Relaxed structures from a DFT study of gaseous PS; name: phosphorus monosulfide

They can include metastable forms and fragments. An ion may have rearranged or come apart. Learned potentials proposed many of the starting structures.

The neutral form of PS (1 P and 1 S atoms, doublet), relaxed in ωB97X-D3(BJ):
2
pbc="F F F"
P 0.12 -0.436 -0.824
S -0.12 0.436 0.824

The cation of PS (1 P and 1 S atoms, charge +1, singlet), relaxed in ωB97X-D3(BJ):
2
pbc="F F F"
P 0.11 -0.401 -0.8
S -0.11 0.401 0.8

The anion of PS (1 P and 1 S atoms, charge -1, triplet), relaxed in ωB97X-D3(BJ):
2
pbc="F F F"
P 0.12 -0.473 -0.864
S -0.12 0.473 0.864
